Relaxed crystal structures

NaWSi2 (I4/mmm), relaxed in r2SCAN:
{"group": "I4/mmm", "cell": {"a": 3.2, "c": 28.819}, "sites": [["Na", "4e", 0, 0, 0.0648], ["W", "4e", 0, 0, 0.1837], ["Si", "4e", 0, 0, 0.2726], ["Si", "4e", 0, 0, 0.3632]]}

NaWSi2 (P4/nmm), relaxed in r2SCAN:
{"group": "P4/nmm", "origin": 2, "cell": {"a": 3.223, "c": 139.201}, "sites": [["Si", "2c", 0.25, 0.25, 0.0048], ["W", "2c", 0.75, 0.75, 0.014], ["Si", "2c", 0.25, 0.25, 0.0232], ["Si", "2c", 0.75, 0.75, 0.0328], ["W", "2c", 0.25, 0.25, 0.042], ["Si", "2c", 0.75, 0.75, 0.0512], ["Si", "2c", 0.25, 0.25, 0.0608], ["W", "2c", 0.75, 0.75, 0.07], ["Si", "2c", 0.25, 0.25, 0.0792], ["Si", "2c", 0.75, 0.75, 0.0888], ["W", "2c", 0.25, 0.25, 0.098], ["Si", "2c", 0.75, 0.75, 0.1072], ["Si", "2c", 0.25, 0.25, 0.1168], ["W", "2c", 0.75, 0.75, 0.126], ["Si", "2c", 0.25, 0.25, 0.1352], ["Si", "2c", 0.75, 0.75, 0.1448], ["W", "2c", 0.25, 0.25, 0.154], ["Si", "2c", 0.75, 0.75, 0.1633], ["Si", "2c", 0.25, 0.25, 0.1728], ["W", "2c", 0.75, 0.75, 0.182], ["Si", "2c", 0.25, 0.25, 0.1913], ["Si", "2c", 0.75, 0.75, 0.2008], ["W", "2c", 0.25, 0.25, 0.21], ["Si", "2c", 0.75, 0.75, 0.2193], ["Si", "2c", 0.25, 0.25, 0.2289], ["W", "2c", 0.75, 0.75, 0.238], ["Si", "2c", 0.25, 0.25, 0.2475], ["Si", "2c", 0.75, 0.75, 0.2568], ["W", "2c", 0.25, 0.25, 0.2658], ["Si", "2c", 0.75, 0.75, 0.2752], ["Na", "2c", 0.25, 0.25, 0.2903], ["Na", "2c", 0.75, 0.75, 0.3131], ["Na", "2c", 0.25, 0.25, 0.3349], ["Na", "2c", 0.75, 0.75, 0.3568], ["Na", "2c", 0.25, 0.25, 0.3788], ["Na", "2c", 0.75, 0.75, 0.4009], ["Na", "2c", 0.25, 0.25, 0.4229], ["Na", "2c", 0.75, 0.75, 0.4449], ["Na", "2c", 0.25, 0.25, 0.467], ["Na", "2c", 0.75, 0.75, 0.489]]}

NaWSi2 (Cmcm), relaxed in r2SCAN:
{"group": "Cmcm", "cell": {"a": 4.533, "b": 153.859, "c": 4.533}, "sites": [["Si", "4c", 0, 0.0043, 0.25], ["Si", "4c", 0.5, 0.0043, 0.75], ["W", "4c", 0, 0.0127, 0.75], ["W", "4c", 0.5, 0.0127, 0.25], ["Si", "4c", 0, 0.0211, 0.25], ["Si", "4c", 0.5, 0.0211, 0.75], ["Si", "4c", 0, 0.0297, 0.75], ["Si", "4c", 0.5, 0.0297, 0.25], ["W", "4c", 0, 0.0381, 0.25], ["W", "4c", 0.5, 0.0381, 0.75], ["Si", "4c", 0, 0.0465, 0.75], ["Si", "4c", 0.5, 0.0465, 0.25], ["Si", "4c", 0, 0.0551, 0.25], ["Si", "4c", 0.5, 0.0551, 0.75], ["W", "4c", 0, 0.0634, 0.75], ["W", "4c", 0.5, 0.0634, 0.25], ["Si", "4c", 0, 0.0719, 0.25], ["Si", "4c", 0.5, 0.0719, 0.75], ["Si", "4c", 0, 0.0805, 0.75], ["Si", "4c", 0.5, 0.0805, 0.25], ["W", "4c", 0, 0.0888, 0.25], ["W", "4c", 0.5, 0.0888, 0.75], ["Si", "4c", 0, 0.0974, 0.75], ["Si", "4c", 0.5, 0.0974, 0.25], ["Si", "4c", 0, 0.1059, 0.25], ["Si", "4c", 0.5, 0.1059, 0.75], ["W", "4c", 0, 0.114, 0.75], ["W", "4c", 0.5, 0.114, 0.25], ["Si", "4c", 0, 0.1228, 0.25], ["Si", "4c", 0.5, 0.1228, 0.75], ["Na", "4c", 0, 0.1362, 0.75], ["Na", "4c", 0.5, 0.1362, 0.25], ["Na", "4c", 0, 0.1558, 0.25], ["Na", "4c", 0.5, 0.1671, 0.75], ["Na", "4c", 0, 0.1802, 0.25], ["Na", "4c", 0.5, 0.1928, 0.75], ["Na", "4c", 0, 0.2055, 0.25], ["Na", "4c", 0.5, 0.2182, 0.75], ["Na", "4c", 0, 0.2309, 0.25], ["Na", "4c", 0.5, 0.2436, 0.75]]}

NaWSi2 (C2/m), relaxed in r2SCAN:
{"group": "C2/m", "cell": {"a": 8.408, "b": 3.23, "c": 114.878, "beta": 92.81}, "sites": [["W", "4i", 0.0809, 0, 0.0129], ["W", "4i", 0.2427, 0, 0.0388], ["W", "4i", 0.4045, 0, 0.0646], ["W", "4i", 0.5663, 0, 0.0905], ["W", "4i", 0.728, 0, 0.1164], ["W", "4i", 0.8897, 0, 0.1422], ["W", "4i", 0.0514, 0, 0.1681], ["W", "4i", 0.2126, 0, 0.1939], ["W", "4i", 0.3732, 0, 0.2196], ["W", "4i", 0.5288, 0, 0.2451], ["Si", "4i", 0.3615, 0, 0.0043], ["Si", "4i", 0.8003, 0, 0.0216], ["Si", "4i", 0.5233, 0, 0.0301], ["Si", "4i", 0.9621, 0, 0.0475], ["Si", "4i", 0.6851, 0, 0.056], ["Si", "4i", 0.1239, 0, 0.0733], ["Si", "4i", 0.8469, 0, 0.0819], ["Si", "4i", 0.2857, 0, 0.0992], ["Si", "4i", 0.0087, 0, 0.1077], ["Si", "4i", 0.4474, 0, 0.1251], ["Si", "4i", 0.1705, 0, 0.1336], ["Si", "4i", 0.6092, 0, 0.1509], ["Si", "4i", 0.3321, 0, 0.1595], ["Si", "4i", 0.7709, 0, 0.1768], ["Si", "4i", 0.4933, 0, 0.1854], ["Si", "4i", 0.9321, 0, 0.2027], ["Si", "4i", 0.6541, 0, 0.2112], ["Si", "4i", 0.0923, 0, 0.2286], ["Si", "4i", 0.8129, 0, 0.2373], ["Si", "4i", 0.2446, 0, 0.2532], ["Na", "4i", 0.9714, 0, 0.2699], ["Na", "4i", 0.7317, 0, 0.2957], ["Na", "4i", 0.0118, 0, 0.3196], ["Na", "4i", 0.7634, 0, 0.3434], ["Na", "4i", 0.0436, 0, 0.3676], ["Na", "4i", 0.7954, 0, 0.3917], ["Na", "4i", 0.0757, 0, 0.4158], ["Na", "4i", 0.8276, 0, 0.4398], ["Na", "4i", 0.1079, 0, 0.4639], ["Na", "4i", 0.8599, 0, 0.488]]}

NaWSi2 (P21/m), relaxed in r2SCAN:
{"group": "P2_1/m", "cell": {"a": 4.516, "b": 4.529, "c": 78.438, "beta": 92.5}, "sites": [["W", "2e", 0.1358, 0.25, 0.0125], ["W", "2e", 0.4074, 0.75, 0.0376], ["W", "2e", 0.679, 0.25, 0.0626], ["W", "2e", 0.9508, 0.75, 0.0877], ["W", "2e", 0.2225, 0.25, 0.1127], ["W", "2e", 0.494, 0.75, 0.1378], ["W", "2e", 0.7649, 0.25, 0.1627], ["W", "2e", 1.0338, 0.75, 0.1878], ["W", "2e", 0.3051, 0.25, 0.2128], ["W", "2e", 0.5627, 0.75, 0.2367], ["Si", "2e", 0.3765, 0.75, 0.0043], ["Si", "2e", 0.8952, 0.75, 0.0208], ["Si", "2e", 0.6482, 0.25, 0.0293], ["Si", "2e", 0.1669, 0.25, 0.0459], ["Si", "2e", 0.92, 0.75, 0.0544], ["Si", "2e", 0.4387, 0.75, 0.0709], ["Si", "2e", 0.1918, 0.25, 0.0795], ["Si", "2e", 0.7104, 0.25, 0.096], ["Si", "2e", 0.4635, 0.75, 0.1045], ["Si", "2e", 0.9819, 0.75, 0.1211], ["Si", "2e", 0.7351, 0.25, 0.1296], ["Si", "2e", 0.2526, 0.25, 0.1462], ["Si", "2e", 1.0065, 0.75, 0.1547], ["Si", "2e", 0.5223, 0.75, 0.1712], ["Si", "2e", 0.2767, 0.25, 0.1799], ["Si", "2e", 0.792, 0.25, 0.1962], ["Si", "2e", 0.5454, 0.75, 0.2048], ["Si", "2e", 0.0617, 0.75, 0.2226], ["Si", "2e", 0.8193, 0.25, 0.2287], ["Si", "2e", 0.4553, 0.25, 0.2487], ["Na", "2e", 0.0711, 0.75, 0.2646], ["Na", "2e", 0.5891, 0.25, 0.2876], ["Na", "2e", 0.1062, 0.75, 0.3138], ["Na", "2e", 0.6252, 0.25, 0.3379], ["Na", "2e", 0.145, 0.75, 0.3631], ["Na", "2e", 0.6642, 0.25, 0.388], ["Na", "2e", 0.1832, 0.75, 0.413], ["Na", "2e", 0.7021, 0.25, 0.4378], ["Na", "2e", 0.2211, 0.75, 0.4627], ["Na", "2e", 0.7404, 0.25, 0.4876]]}

NaWSi2 (Cmcm), relaxed in r2SCAN:
{"group": "Cmcm", "cell": {"a": 4.172, "b": 18.234, "c": 3.805}, "sites": [["Na", "4c", 0, 0.099, 0.25], ["W", "4c", 0, 0.7527, 0.25], ["Si", "4c", 0, 0.4667, 0.25], ["Si", "4c", 0, 0.3365, 0.25]]}

NaWSi2 (C2/m), relaxed in r2SCAN:
{"group": "C2/m", "cell": {"a": 12.395, "b": 3.221, "c": 75.343, "beta": 97.47}, "sites": [["W", "4i", 0.1113, 0, 0.0135], ["W", "4i", 0.3338, 0, 0.0406], ["W", "4i", 0.5563, 0, 0.0676], ["W", "4i", 0.7788, 0, 0.0946], ["W", "4i", 1.0013, 0, 0.1217], ["W", "4i", 0.2237, 0, 0.1487], ["W", "4i", 0.4461, 0, 0.1758], ["W", "4i", 0.668, 0, 0.2026], ["W", "4i", 0.8901, 0, 0.2303], ["W", "4i", 0.1123, 0, 0.2558], ["Si", "4i", 0.4451, 0, 0.0134], ["Si", "4i", 0.7775, 0, 0.0136], ["Si", "4i", 0.6677, 0, 0.0405], ["Si", "4i", 1, 0, 0.0407], ["Si", "4i", 0.8902, 0, 0.0675], ["Si", "4i", 0.2226, 0, 0.0678], ["Si", "4i", 0.1128, 0, 0.0946], ["Si", "4i", 0.4451, 0, 0.0948], ["Si", "4i", 0.3353, 0, 0.1216], ["Si", "4i", 0.6677, 0, 0.1219], ["Si", "4i", 0.5577, 0, 0.1487], ["Si", "4i", 0.89, 0, 0.149], ["Si", "4i", 0.7801, 0, 0.1758], ["Si", "4i", 0.1126, 0, 0.176], ["Si", "4i", 1.0019, 0, 0.2029], ["Si", "4i", 0.3346, 0, 0.2032], ["Si", "4i", 0.2234, 0, 0.23], ["Si", "4i", 0.5575, 0, 0.2302], ["Si", "4i", 0.4507, 0, 0.2579], ["Si", "4i", 0.7703, 0, 0.256], ["Na", "4i", 0.319, 0, 0.2903], ["Na", "4i", 0.5833, 0, 0.2954], ["Na", "4i", 0.9291, 0, 0.3305], ["Na", "4i", 0.1992, 0, 0.3463], ["Na", "4i", 0.4816, 0, 0.3739], ["Na", "4i", 0.7558, 0, 0.3946], ["Na", "4i", 0.0338, 0, 0.4193], ["Na", "4i", 0.309, 0, 0.4415], ["Na", "4i", 0.586, 0, 0.4654], ["Na", "4i", 0.8616, 0, 0.4882]]}

NaWSi2 (P21/c), relaxed in r2SCAN:
{"group": "P2_1/c", "cell": {"a": 56.276, "b": 3.224, "c": 6.423, "beta": 90.25}, "sites": [["Na", "4e", 0.028, 0.003, 0.3584], ["Na", "4e", 0.0838, 0.5097, 0.5738], ["Na", "4e", 0.1394, 0.0372, 0.3612], ["Na", "4e", 0.1973, 0.7501, 0.1133], ["W", "4e", 0.258, 0.75, 0.1157], ["W", "4e", 0.3268, 0.25, 0.3683], ["W", "4e", 0.3961, 0.75, 0.121], ["W", "4e", 0.4654, 0.25, 0.3737], ["Si", "4e", 0.2346, 0.2499, 0.3648], ["Si", "4e", 0.2802, 0.25, 0.8666], ["Si", "4e", 0.3033, 0.75, 0.1174], ["Si", "4e", 0.3494, 0.75, 0.1192], ["Si", "4e", 0.373, 0.25, 0.3701], ["Si", "4e", 0.4189, 0.25, 0.3719], ["Si", "4e", 0.4424, 0.75, 0.1228], ["Si", "4e", 0.4882, 0.75, 0.1246]]}
